Relaxed surfaces of FeCo2Si6 (P-3m1)

Miller indices refer to the conventional cell with roughly a = 3.8 Å, c = 9.3 Å. A slab's termination, or an adsorbate's site, needn't be the most stable one. Unless it was free, the lattice is the bulk crystal's, which may come from another functional.

A (0001) slab (8 Co, 4 Fe and 24 Si atoms), relaxed in r2SCAN:
36
Lattice="3.7679 0 0 0 6.5142 0 0 0 31.0772" pbc="T T F"
Si 1.884 1.084 7.15
Si 0 4.341 7.15
Co 0 2.168 7.787
Co 1.884 5.425 7.787
Si 1.884 3.251 8.592
Si 0 6.508 8.592
Si 0 2.164 10.082
Si 1.884 5.421 10.082
Fe 1.884 3.249 10.913
Fe 0 6.507 10.913
Si 1.884 1.077 11.705
Si 0 4.334 11.705
Si 1.884 3.239 13.235
Si 0 6.496 13.235
Co 1.884 1.065 14.023
Co 0 4.322 14.023
Si 0 2.149 14.759
Si 1.884 5.406 14.759
Si 1.884 1.064 16.319
Si 0 4.321 16.319
Co 0 2.148 17.054
Co 1.884 5.405 17.054
Si 1.884 3.231 17.843
Si 0 6.488 17.843
Si 0 2.136 19.372
Si 1.884 5.393 19.372
Fe 1.884 3.221 20.165
Fe 0 6.478 20.165
Si 1.884 1.049 20.995
Si 0 4.306 20.995
Si 1.884 3.219 22.486
Si 0 6.476 22.486
Co 1.884 1.045 23.29
Co 0 4.302 23.29
Si 0 2.129 23.927
Si 1.884 5.386 23.927

A (10-11) slab (16 Co, 8 Fe and 48 Si atoms), relaxed in r2SCAN with the first 36 atoms held:
72
Lattice="7.5254 0 0 1.8738 9.8093 0 0 0 24.9117" pbc="T T F"
Si 1.862 1.09 10.145
Si 5.624 1.09 10.145
Si 3.744 4.363 10.149
Si 7.507 4.363 10.149
Si 1.858 7.659 10.156
Si 5.621 7.659 10.156
Co 3.742 0.032 10.925
Co 7.505 0.032 10.925
Co 1.863 3.256 10.911
Co 5.625 3.256 10.911
Fe 3.739 6.548 10.918
Fe 7.502 6.548 10.918
Si 3.744 2.198 11.691
Si 7.506 2.198 11.691
Si 1.858 5.438 11.68
Si 5.621 5.438 11.68
Si 3.735 8.734 11.688
Si 7.497 8.734 11.688
Si 3.738 0.003 13.22
Si 7.5 0.003 13.22
Si 1.858 3.276 13.224
Si 5.62 3.276 13.224
Si 3.734 6.572 13.232
Si 7.497 6.572 13.232
Co 3.739 2.169 13.987
Co 7.502 2.169 13.987
Fe 1.853 5.461 13.993
Fe 5.616 5.461 13.993
Co 3.73 8.754 14
Co 7.492 8.754 14
Si 1.857 1.111 14.767
Si 5.62 1.111 14.767
Si 3.734 4.351 14.755
Si 7.497 4.351 14.755
Si 1.848 7.647 14.763
Si 5.611 7.647 14.763
Si 3.744 2.203 7.237
Si 7.507 2.203 7.237
Si 1.864 5.387 7.188
Si 5.627 5.387 7.188
Si 3.736 8.806 7.155
Si 7.498 8.806 7.155
Fe 1.855 7.626 7.775
Fe 5.618 7.626 7.775
Co 1.863 1.125 7.871
Co 5.626 1.125 7.871
Co 3.745 4.364 7.859
Co 7.508 4.364 7.859
Si 3.744 0.016 8.615
Si 7.506 0.016 8.615
Si 1.863 3.287 8.628
Si 5.626 3.287 8.628
Si 3.737 6.539 8.646
Si 7.5 6.539 8.646
Si 3.738 2.185 16.297
Si 7.5 2.185 16.297
Si 1.856 5.471 16.266
Si 5.618 5.471 16.266
Si 3.729 8.722 16.283
Si 7.492 8.722 16.283
Co 1.855 1.075 17.041
Co 5.618 1.075 17.041
Fe 3.737 4.384 17.136
Fe 7.5 4.384 17.136
Co 1.847 7.646 17.053
Co 5.61 7.646 17.053
Si 3.728 6.623 17.724
Si 7.491 6.623 17.724
Si 5.611 9.806 17.675
Si 9.374 9.806 17.675
Si 1.857 3.203 17.756
Si 5.62 3.203 17.756

A (10-12) slab (8 Co, 4 Fe and 24 Si atoms, net moment 0.6 μB), relaxed in r2SCAN with the first 14 atoms held:
36
Lattice="3.7679 0 0 0 11.3039 0 0 0 24.7889" pbc="T T F"
Si 0 4.389 10.606
Si 1.884 10.032 10.596
Co 1.884 3.162 11.069
Si 0 1.892 11.502
Si 1.884 7.539 11.494
Co 0 6.269 11.926
Si 1.884 5.042 12.389
Si 0 10.703 12.4
Fe 1.884 9.431 12.83
Si 1.884 2.516 13.271
Si 0 8.159 13.261
Co 0 1.289 13.734
Si 1.884 0.02 14.167
Si 0 5.666 14.158
Si 0 3.233 7.138
Fe 1.884 1.854 7.416
Si 0 0.615 8.002
Si 1.884 6.249 8.087
Co 0 5.038 8.422
Si 1.884 3.767 8.823
Si 0 9.363 8.885
Co 1.884 8.167 9.248
Si 1.884 1.268 9.727
Si 0 6.913 9.744
Fe 0 11.298 10.161
Co 1.884 4.396 14.542
Si 1.884 8.89 15.046
Si 0 3.186 15.051
Fe 0 7.538 15.604
Si 0 0.728 15.965
Si 1.884 6.205 15.995
Co 1.884 10.769 16.38
Si 0 9.584 16.731
Si 1.884 3.854 16.769
Co 0 2.623 17.249
Si 1.884 1.36 17.563

A (10-13) slab (20 Co, 10 Fe and 60 Si atoms), relaxed in r2SCAN:
90
Lattice="7.5254 0 0 -1.8784 13.4693 0 0 0 26.4629" pbc="T T F"
Si -0.029 4.635 7.188
Si 3.734 4.635 7.188
Co 1.853 3.365 7.289
Co 5.616 3.365 7.289
Si -0.028 2.099 7.598
Si 3.734 2.099 7.598
Fe -0.027 6.391 8.662
Fe 3.735 6.391 8.662
Si 1.856 7.746 8.673
Si 5.618 7.746 8.673
Si 1.855 4.985 8.915
Si 5.618 4.985 8.915
Si 1.852 2.341 9.325
Si 5.615 2.341 9.325
Co -0.029 0.969 9.519
Co 3.733 0.969 9.519
Si -0.026 13.205 9.777
Si 3.736 13.205 9.777
Si -0.025 10.607 10.139
Si 3.738 10.607 10.139
Co 1.856 9.361 10.248
Co 5.619 9.361 10.248
Si -0.026 8.002 10.392
Si 3.737 8.002 10.392
Si -0.029 5.306 10.759
Si 3.734 5.306 10.759
Fe 1.852 3.976 10.971
Fe 5.614 3.976 10.971
Si -0.03 2.621 11.133
Si 3.733 2.621 11.133
Si 1.857 13.463 11.601
Si 5.619 13.463 11.601
Co -0.025 12.15 11.831
Co 3.738 12.15 11.831
Si 1.856 10.853 12.006
Si 5.619 10.853 12.006
Si 1.86 8.26 12.269
Si 5.622 8.26 12.269
Co -0.022 6.955 12.426
Co 3.741 6.955 12.426
Si 1.858 5.614 12.592
Si 5.621 5.614 12.592
Si 1.859 2.907 13.004
Si 5.622 2.907 13.004
Fe -0.023 1.613 13.231
Fe 3.739 1.613 13.231
Si 1.857 0.32 13.459
Si 5.62 0.32 13.459
Si -0.02 11.082 13.871
Si 3.743 11.082 13.871
Co 1.86 9.741 14.037
Co 5.623 9.741 14.037
Si -0.022 8.436 14.194
Si 3.741 8.436 14.194
Si -0.018 5.843 14.457
Si 3.744 5.843 14.457
Co 1.863 4.546 14.632
Co 5.626 4.546 14.632
Si -0.019 3.233 14.862
Si 3.744 3.233 14.862
Si -0.017 0.605 15.33
Si 3.746 0.605 15.33
Fe -0.014 12.72 15.492
Fe 3.749 12.72 15.492
Si 1.867 11.39 15.704
Si 5.629 11.39 15.704
Si 1.863 8.694 16.071
Si 5.626 8.694 16.071
Co -0.018 7.335 16.215
Co 3.745 7.335 16.215
Si 1.863 6.089 16.324
Si 5.625 6.089 16.324
Si 1.864 3.491 16.686
Si 5.627 3.491 16.686
Co -0.017 2.257 16.944
Co 3.746 2.257 16.944
Si 1.864 0.886 17.138
Si 5.627 0.886 17.138
Si -0.017 11.711 17.548
Si 3.746 11.711 17.548
Si -0.018 8.95 17.79
Si 3.745 8.95 17.79
Fe 1.865 10.305 17.801
Fe 5.628 10.305 17.801
Si -0.018 1.127 18.865
Si 3.745 1.127 18.865
Co -0.015 13.331 19.174
Co 3.748 13.331 19.174
Si 1.866 12.061 19.275
Si 5.629 12.061 19.275
